Relaxed point defects in Zn2BeO3 (Cmc21)

Each is one defect in a periodic cell, named by the atoms that it adds and removes. Nearby atoms may have rearranged, and its site needn't be the most stable one. Unless it was free, the lattice is the bulk crystal's, which may come from another functional.

Zn in place of one O atom (Be16O47Zn33, charge -1, atomic moments summing to 0.7 μB), loosely relaxed in r2SCAN:
96
Lattice="0 -10.5864 0 -9.183 -5.2932 0 0 -5.2932 -9.7127" pbc="T T T"
Zn -7.645 -19.567 -9.667
Zn -6.083 -16.814 -9.709
Zn -3.1 -11.534 -9.694
O -9.132 -16.353 -8.128
O -4.613 -13.869 -8.081
O -4.582 -8.585 -8.067
O -0.157 -6.115 -8.054
O -7.86 -14.119 -7.752
O -5.86 -11.602 -7.792
O -1.421 -9.011 -7.798
O -5.911 -16.774 -7.725
O -1.474 -14.382 -7.732
O -3.128 -11.662 -7.719
O -3.271 -6.3 -7.749
Zn -8.279 -19.285 -7.455
Zn -6.124 -9.654 -7.413
Zn -3.281 -14.987 -7.272
Zn -6.099 -14.851 -7.3
Be -4.535 -12.414 -7.304
Zn -1.245 -12.335 -7.29
Zn -7.676 -12.195 -7.316
Zn -3.187 -9.746 -7.295
Be -0.033 -9.681 -7.324
Zn -1.624 -7.211 -7.277
Be -4.618 -7.119 -7.284
Be -0.632 -4.965 -7.161
Zn -7.688 -17.194 -6.989
O -0.168 -4.773 -5.694
O -4.571 -12.574 -5.643
O -0.038 -9.891 -5.646
O -4.567 -7.29 -5.625
O -3.245 -14.887 -5.297
O -5.924 -14.816 -5.322
O -7.826 -12.233 -5.33
O -1.319 -12.215 -5.286
O -5.897 -9.603 -5.333
O -3.244 -9.595 -5.321
O -1.359 -7.008 -5.317
Zn -7.661 -8.677 -5.074
O -7.736 -17.219 -4.963
Zn -7.732 -14.151 -4.883
Be -4.58 -14.009 -4.857
Zn -6.051 -11.479 -4.894
Zn -3.112 -11.51 -4.883
Be -4.585 -8.764 -4.866
Zn -3.09 -6.22 -4.854
Be -0.001 -6.174 -4.855
Zn -1.457 -3.538 -4.864
Be -0.021 -11.312 -4.764
Zn -1.498 -8.896 -4.807
Zn -5.884 -6.124 -4.785
O -4.581 -13.837 -3.211
O -9.179 -11.23 -3.23
O -4.592 -8.56 -3.2
O -0.122 -11.169 -3.139
O -7.852 -8.896 -3.053
O -7.87 -14.227 -2.903
O -5.957 -11.567 -2.905
O -3.273 -11.548 -2.9
O -3.227 -6.273 -2.883
O -1.365 -3.645 -2.901
O -1.379 -8.879 -2.843
O -5.895 -6.257 -2.808
Zn -6.074 -14.906 -2.491
Be -9.154 -9.74 -2.506
Zn -6.104 -9.633 -2.501
Zn -7.738 -6.965 -2.548
Be -4.608 -12.378 -2.432
Zn -7.718 -12.311 -2.433
Zn -1.521 -12.318 -2.441
Be -0.045 -9.745 -2.39
Zn -3.15 -9.645 -2.424
Be -4.569 -7.108 -2.4
Zn -1.451 -6.965 -2.402
Zn -3.151 -4.359 -2.44
O -9.127 -9.943 -0.85
O -4.595 -12.581 -0.774
O -0.033 -9.988 -0.773
O -4.556 -7.308 -0.76
O -5.865 -4.313 -0.552
O -7.811 -12.281 -0.481
O -5.941 -9.598 -0.503
O -7.848 -6.947 -0.51
O -3.228 -4.325 -0.463
O -1.385 -1.709 -0.479
O -3.233 -9.598 -0.446
O -1.314 -6.942 -0.429
Zn -6.058 -6.213 -0.067
Zn -1.435 -3.634 -0.064
Zn -3.131 -11.516 -0.016
Be -9.117 -11.401 -0.018
Zn -7.702 -8.85 -0.029
Zn -1.433 -8.864 -0.003
Be -4.591 -8.772 -0.025
Be -4.572 -3.471 -0.025
Be -0.045 -0.874 -0.048

Be in place of one O atom (Be17O47Zn32, charge +2), loosely relaxed in r2SCAN:
96
Lattice="0 -10.5864 0 -9.183 -5.2932 0 0 -5.2932 -9.7127" pbc="T T T"
Zn -6.034 -16.79 -9.707
Be -9.157 -16.695 -9.668
Zn -3.138 -11.477 -9.707
Zn -7.666 -19.417 -9.426
O -4.625 -13.799 -8.09
O -4.586 -8.532 -8.084
O -9.111 -16.541 -8.018
O -7.821 -14.231 -7.76
O -1.367 -14.132 -7.826
O -5.892 -11.418 -7.778
O -9.168 -11.21 -7.784
O -1.347 -8.981 -7.761
O -3.263 -6.198 -7.787
O -5.942 -16.855 -7.735
O -3.228 -11.546 -7.738
Zn -7.507 -12.38 -7.619
Zn -1.626 -7.122 -7.539
Zn -7.673 -17.785 -7.365
Zn -6.241 -9.456 -7.391
Be -0.114 -4.289 -7.365
Be -9.154 -15.08 -7.284
Zn -6.029 -14.961 -7.328
Zn -3.15 -14.86 -7.345
Be -4.577 -12.339 -7.297
Zn -1.451 -12.218 -7.285
Zn -3.195 -9.646 -7.308
Be -4.592 -7.078 -7.308
Be -9.122 -11.264 -6.152
O -9.132 -9.737 -5.78
O -4.534 -7.259 -5.652
O -9.167 -15.205 -5.624
O -4.608 -12.551 -5.647
O -7.821 -17.517 -5.366
O -5.901 -14.869 -5.353
O -3.206 -14.844 -5.365
O -7.936 -12.129 -5.368
O -5.948 -9.54 -5.404
O -1.191 -6.848 -5.367
O -1.333 -12.212 -5.301
O -3.245 -9.579 -5.327
Be -9.154 -16.688 -4.863
Zn -7.656 -14.184 -4.938
Be -4.573 -14.02 -4.882
Zn -3.124 -11.509 -4.869
Zn -6.046 -11.438 -4.922
Zn -1.488 -8.921 -4.896
Be -4.587 -8.724 -4.897
Zn -6.041 -6.213 -4.918
Zn -3.095 -6.166 -4.916
Zn -7.662 -8.803 -4.81
Zn -1.461 -3.531 -4.842
Be -9.154 -11.954 -4.344
O -9.149 -16.503 -3.173
O -4.573 -13.849 -3.23
O -4.601 -8.557 -3.236
O -7.832 -14.161 -2.972
O -5.919 -11.546 -2.95
O -9.155 -11.318 -3.006
O -3.233 -6.253 -2.95
O -3.21 -11.549 -2.886
O -7.835 -8.924 -2.859
O -1.32 -8.876 -2.912
O -5.936 -6.246 -2.921
O -1.317 -3.642 -2.875
Zn -6.06 -14.912 -2.482
Be -4.571 -12.386 -2.467
Zn -3.126 -9.623 -2.492
Be -4.59 -7.086 -2.479
Zn -3.131 -4.339 -2.46
Be -9.134 -15.011 -2.442
Zn -1.448 -12.293 -2.446
Be -9.168 -9.768 -2.378
Zn -6.034 -9.646 -2.448
Zn -7.675 -6.992 -2.431
Zn -7.569 -12.347 -2.287
Zn -1.568 -7.009 -2.308
O -4.584 -12.547 -0.805
O -4.575 -7.255 -0.815
O -9.099 -15.187 -0.728
O -9.164 -9.937 -0.737
O -5.908 -9.588 -0.478
O -3.23 -9.545 -0.502
O -3.256 -4.279 -0.483
O -5.96 -4.22 -0.508
O -7.817 -12.253 -0.388
O -7.801 -6.927 -0.375
O -1.349 -6.907 -0.389
O -1.315 -1.626 -0.398
Zn -3.141 -11.452 -0.088
Zn -7.679 -8.898 -0.06
Zn -1.455 -8.838 -0.087
Be -9.149 -6.09 -0.114
Zn -5.983 -6.117 -0.091
Zn -1.476 -3.605 -0.054
Be -4.583 -8.712 -0.04
Be -4.592 -3.421 -0.032

Be in place of one O atom (Be17O47Zn32, charge +4), loosely relaxed in r2SCAN:
96
Lattice="0 -10.5864 0 -9.183 -5.2932 0 0 -5.2932 -9.7127" pbc="T T T"
Zn -6.061 -11.494 -9.707
O -9.131 -16.499 -8.065
O -4.665 -13.788 -8.09
O -9.037 -11.113 -8.08
O -4.486 -8.486 -8.05
O -5.816 -16.806 -7.786
O -7.804 -14.197 -7.751
O -1.23 -14.16 -7.777
O -1.286 -8.972 -7.797
O -3.226 -11.563 -7.747
O -5.925 -11.513 -7.715
Zn -1.279 -7.111 -7.728
Zn -3.097 -14.678 -7.632
O -3.069 -6.154 -7.592
Zn -7.593 -17.24 -7.271
Be -9.135 -15.024 -7.287
Zn -6.031 -14.882 -7.274
Be -4.57 -12.366 -7.277
Zn -7.652 -12.307 -7.269
Zn -1.432 -12.224 -7.286
Zn -3.017 -9.664 -7.317
Be -4.534 -7.062 -7.257
Zn -5.69 -9.712 -7.233
Be -0.233 -4.599 -7.2
Be -2.498 -5.769 -6.174
O -9.173 -9.901 -5.668
O -9.157 -15.201 -5.629
O -4.529 -12.625 -5.637
O -4.606 -7.297 -5.619
O -1.512 -6.761 -5.457
O -7.834 -17.551 -5.4
O -3.114 -15.106 -5.448
O -5.899 -14.907 -5.307
O -7.882 -12.25 -5.314
O -1.342 -12.234 -5.321
O -5.932 -9.623 -5.337
O -3.232 -9.572 -5.342
Be -4.548 -14.086 -4.89
Zn -6.048 -11.579 -4.878
Be -0.007 -11.392 -4.87
Zn -7.678 -8.854 -4.875
Zn -1.455 -8.797 -4.938
Be -0.004 -6.077 -4.873
Zn -7.678 -14.16 -4.83
Zn -3.103 -11.487 -4.841
Be -4.586 -8.798 -4.85
Zn -6.102 -6.22 -4.842
Zn -1.456 -3.515 -4.797
Zn -3.395 -6.515 -4.394
O -9.134 -16.504 -3.227
O -4.475 -13.876 -3.247
O -9.181 -11.195 -3.247
O -4.537 -8.536 -3.199
O -1.302 -8.861 -2.955
O -5.875 -11.568 -2.919
O -7.793 -8.905 -2.927
O -5.891 -6.259 -2.884
O -1.297 -3.588 -2.856
O -7.763 -14.184 -2.826
O -3.174 -11.531 -2.849
O -3.199 -6.253 -2.603
Be -9.163 -15.04 -2.505
Zn -5.937 -14.929 -2.477
Be -4.525 -12.391 -2.46
Zn -7.673 -12.21 -2.509
Be -9.127 -9.738 -2.45
Zn -6.026 -9.648 -2.477
Zn -1.4 -12.263 -2.414
Zn -3.067 -9.609 -2.441
Zn -7.677 -6.999 -2.443
Zn -1.364 -6.982 -2.369
Zn -3.053 -4.297 -2.369
Be -4.622 -7.121 -2.305
O -9.176 -15.229 -0.824
O -4.534 -12.581 -0.786
O -9.098 -9.954 -0.803
O -4.622 -7.291 -0.719
Zn -7.641 -14.133 -0.469
O -7.787 -12.241 -0.454
O -5.91 -9.602 -0.503
O -7.808 -6.937 -0.472
O -3.204 -9.56 -0.39
O -1.302 -6.919 -0.417
O -5.887 -4.282 -0.42
O -3.213 -4.294 -0.412
O -1.3 -1.657 -0.348
Zn -6.004 -11.498 -0.076
Zn -3.085 -11.481 -0.133
Zn -1.392 -8.816 -0.077
Be -9.096 -6.071 -0.052
Zn -1.407 -3.653 -0.108
Be -9.13 -11.397 -0.011
Zn -7.662 -8.858 -0.026
Be -4.63 -8.737 -0.03
Zn -3.112 -6.228 -0.025
Be -4.528 -3.432 -0.002

Be in place of one O atom (Be17O47Zn32, charge -2), loosely relaxed in r2SCAN:
96
Lattice="0 -10.5864 0 -9.183 -5.2932 0 0 -5.2932 -9.7127" pbc="T T T"
Zn -3.152 -16.784 -9.656
Be -4.649 -14.082 -9.698
Zn -6.093 -11.505 -9.692
Zn -1.529 -8.835 -9.669
Be -4.589 -8.745 -9.706
Zn -6.149 -16.856 -9.588
Zn -1.531 -14.153 -9.568
Zn -7.663 -19.804 -9.367
Be -8.589 -17.734 -8.384
O -0.348 -11.192 -8.21
O -4.675 -13.875 -8.07
O -0.121 -13.822 -8.145
O -4.544 -8.548 -8.056
O -0.016 -5.968 -8.083
O -7.916 -14.265 -7.788
O -3.318 -11.546 -7.753
O -5.585 -16.675 -7.729
O -5.934 -11.649 -7.724
O -1.391 -8.91 -7.698
O -3.096 -6.243 -7.682
Zn -6.3 -9.624 -7.362
Zn -6.109 -14.894 -7.26
Zn -2.993 -14.8 -7.34
Zn -1.706 -12.665 -7.283
Be -4.615 -12.439 -7.294
Zn -7.701 -12.334 -7.327
Be -8.945 -9.855 -7.323
Be -0.083 -9.839 -7.324
Zn -3.177 -9.679 -7.28
Be -4.433 -7.084 -7.283
Zn -1.411 -7.021 -7.236
Zn -7.113 -17.748 -6.935
O -9.139 -9.973 -5.694
O -4.589 -12.609 -5.607
O 0 -9.999 -5.649
O -4.573 -7.333 -5.61
O -3.334 -14.956 -5.257
O -5.988 -14.854 -5.265
O -7.847 -12.28 -5.335
O -1.319 -12.257 -5.319
O -5.904 -9.661 -5.302
O -3.241 -9.626 -5.288
O -1.321 -6.989 -5.255
O -7.73 -17.516 -4.968
Zn -1.523 -3.618 -5.021
Zn -6.075 -11.56 -4.857
Zn -3.107 -11.548 -4.871
Be -9.154 -11.441 -4.853
Zn -7.676 -8.894 -4.892
Zn -1.46 -8.937 -4.877
Zn -3.105 -6.246 -4.88
Be -9.169 -16.729 -4.831
Zn -7.78 -14.179 -4.848
Be -4.62 -14.055 -4.83
Be -4.594 -8.802 -4.848
Zn -5.928 -6.155 -4.773
O -4.621 -13.86 -3.173
O -9.174 -11.25 -3.198
O -0.079 -11.219 -3.164
O -4.628 -8.597 -3.185
O -1.377 -3.647 -3.006
O -7.892 -14.222 -2.872
O -6.023 -11.618 -2.85
O -3.299 -11.579 -2.889
O -7.861 -8.956 -2.904
O -1.379 -8.949 -2.905
O -3.286 -6.293 -2.897
O -5.926 -6.253 -2.823
Zn -1.52 -12.339 -2.461
Zn -7.728 -7.009 -2.532
Zn -1.515 -7.043 -2.536
Be -0.042 -4.457 -2.497
Zn -3.142 -4.372 -2.478
Zn -6.106 -14.917 -2.43
Be -4.64 -12.406 -2.396
Be -0.049 -9.774 -2.379
Zn -6.095 -9.691 -2.437
Zn -3.142 -9.665 -2.434
Be -4.619 -7.129 -2.399
Zn -7.779 -12.353 -2.293
O -0.042 -9.952 -0.754
O -4.647 -7.324 -0.761
O -0.098 -4.589 -0.847
O -4.629 -12.555 -0.739
O -1.474 -6.948 -0.595
O -5.997 -9.648 -0.471
O -3.291 -9.608 -0.484
O -7.869 -6.968 -0.513
O -5.889 -4.303 -0.514
O -3.249 -4.295 -0.492
O -1.394 -1.669 -0.484
O -7.999 -12.26 -0.285
Zn -7.752 -8.88 -0.055
Be -0.281 -5.991 -0.134
Be -0.041 -0.84 -0.057
Zn -3.198 -6.225 -0.006

Be in place of one O atom (Be17O47Zn32, charge +3, atomic moments summing to 0.6 μB), loosely relaxed in r2SCAN:
96
Lattice="0 -10.5864 0 -9.183 -5.2932 0 0 -5.2932 -9.7127" pbc="T T T"
Zn -6.043 -11.465 -9.688
Be -4.518 -8.72 -9.711
O -9.049 -16.537 -8.053
O -4.708 -13.778 -8.09
O -9.066 -11.141 -8.067
O -4.493 -8.491 -8.054
O -5.827 -16.818 -7.784
O -7.818 -14.172 -7.757
O -1.254 -14.165 -7.775
O -1.309 -9.031 -7.783
O -3.2 -11.591 -7.748
O -5.907 -11.433 -7.706
Zn -1.261 -7.17 -7.662
Zn -3.126 -14.639 -7.61
O -3.059 -6.157 -7.603
Zn -7.576 -17.622 -7.364
Be -9.107 -15.07 -7.287
Zn -6.075 -14.935 -7.289
Zn -7.611 -12.284 -7.29
Be -4.581 -12.332 -7.279
Zn -1.386 -12.207 -7.294
Zn -3.11 -9.68 -7.309
Zn -6.024 -9.512 -7.35
Be -4.537 -7.067 -7.27
Be -0.206 -4.581 -7.211
Be -2.494 -5.758 -6.188
O -9.177 -9.901 -5.663
O -9.157 -15.204 -5.629
O -4.53 -12.614 -5.64
O -4.599 -7.288 -5.626
O -3.111 -15.097 -5.464
O -1.512 -6.768 -5.46
O -7.827 -17.542 -5.402
O -5.932 -9.599 -5.371
O -5.896 -14.893 -5.324
O -7.875 -12.238 -5.336
O -1.331 -12.229 -5.321
O -3.227 -9.571 -5.33
Be -9.164 -16.684 -4.875
Zn -7.679 -14.152 -4.858
Be -4.563 -14.075 -4.894
Zn -6.043 -11.528 -4.921
Zn -3.098 -11.488 -4.855
Be -9.172 -11.365 -4.877
Zn -7.675 -8.842 -4.875
Be -4.596 -8.8 -4.881
Zn -1.45 -8.835 -4.922
Zn -6.107 -6.199 -4.867
Zn -1.453 -3.513 -4.808
Zn -3.366 -6.559 -4.399
O -9.128 -16.5 -3.211
O -4.493 -13.88 -3.249
O -9.165 -11.201 -3.247
O -4.537 -8.531 -3.206
O -7.77 -14.186 -2.886
O -5.877 -11.567 -2.944
O -3.175 -11.533 -2.866
O -7.795 -8.9 -2.922
O -1.299 -8.867 -2.932
O -5.886 -6.248 -2.895
O -1.302 -3.595 -2.863
O -3.186 -6.255 -2.614
Be -9.118 -15.021 -2.476
Be -4.529 -12.388 -2.469
Zn -7.661 -12.256 -2.495
Zn -6.026 -9.653 -2.495
Zn -5.989 -14.913 -2.444
Zn -1.4 -12.264 -2.418
Be -9.127 -9.741 -2.45
Zn -3.075 -9.616 -2.438
Zn -7.667 -6.99 -2.437
Zn -1.345 -6.98 -2.364
Zn -3.069 -4.294 -2.375
Be -4.623 -7.109 -2.314
O -9.109 -15.196 -0.785
O -4.523 -12.568 -0.79
O -9.103 -9.95 -0.797
O -4.621 -7.279 -0.723
O -7.779 -12.243 -0.484
O -5.911 -9.601 -0.516
O -7.79 -6.929 -0.461
O -3.208 -9.554 -0.388
O -1.289 -6.918 -0.41
O -5.874 -4.266 -0.441
O -3.205 -4.292 -0.419
O -1.291 -1.649 -0.366
Zn -7.618 -14.12 -0.088
Zn -6.003 -11.498 -0.068
Zn -3.079 -11.482 -0.092
Zn -1.386 -8.826 -0.082
Zn -1.408 -3.643 -0.081
Be -9.106 -11.396 0.001
Zn -7.663 -8.853 -0.03
Be -4.64 -8.728 -0.03
Zn -3.099 -6.223 -0.022
Be -9.09 -6.067 -0.042
